Relaxed structures: ZrPdSn

Films of ZrPdSn with (010) faces were cut to different thicknesses. Each has the bulk's composition, and bare surfaces. Indices refer to the conventional cell of the ordered crystal (Pnma). The in-plane lattice was held at the bulk's, and all atoms relaxed.

The (010) surface of ZrPdSn (Pnma), 4.5 Å film, relaxed in PBEsol:
12
Lattice="7.8568 0 0 0 6.4915 0 0 0 15.2603" pbc="T T F"
Sn 7.43 1.427 6.138
Sn 4.355 4.673 6.138
Pd 4.383 1.768 6.483
Pd 7.402 5.014 6.483
Zr 2.113 0.059 7.117
Zr 1.816 3.305 7.117
Zr 6.041 3.187 8.143
Zr 5.744 6.432 8.143
Pd 0.455 1.478 8.777
Pd 3.473 4.724 8.777
Sn 3.502 1.819 9.122
Sn 0.427 5.065 9.122

The (010) surface of ZrPdSn (Pnma), 6.8 Å film, relaxed in PBEsol:
18
Lattice="7.8568 0 0 0 6.4915 0 0 0 17.5205" pbc="T T F"
Sn 7.28 1.849 6.256
Sn 4.505 5.094 6.256
Pd 4.653 1.4 6.558
Pd 7.133 4.646 6.558
Zr 2.158 3.126 6.71
Zr 1.77 6.371 6.71
Zr 6.104 0.025 8.76
Sn 3.253 1.338 8.76
Pd 0.514 1.845 8.76
Zr 5.681 3.27 8.76
Sn 0.676 4.584 8.76
Pd 3.415 5.091 8.76
Zr 2.158 3.126 10.81
Zr 1.77 6.371 10.81
Pd 4.653 1.4 10.963
Pd 7.133 4.646 10.963
Sn 7.28 1.849 11.265
Sn 4.505 5.094 11.265

The (010) surface of ZrPdSn (Pnma), 9.0 Å film, relaxed in PBEsol:
24
Lattice="7.8568 0 0 0 6.4915 0 0 0 19.7808" pbc="T T F"
Sn 7.292 1.878 6.238
Sn 4.493 5.124 6.238
Pd 4.579 1.459 6.549
Pd 7.206 4.705 6.549
Zr 2.122 3.236 6.689
Zr 1.807 6.482 6.689
Zr 6.042 0.08 8.56
Zr 5.743 3.326 8.56
Pd 0.612 1.985 8.735
Pd 3.316 5.231 8.735
Sn 3.223 1.515 8.843
Sn 0.705 4.761 8.843
Sn 7.152 1.731 10.938
Sn 4.633 4.977 10.938
Pd 4.54 1.261 11.046
Pd 7.245 4.506 11.046
Zr 2.114 3.165 11.221
Zr 1.815 6.411 11.221
Zr 6.05 0.01 13.092
Zr 5.735 3.255 13.092
Pd 0.651 1.787 13.232
Pd 3.278 5.032 13.232
Sn 3.363 1.368 13.543
Sn 0.565 4.614 13.543
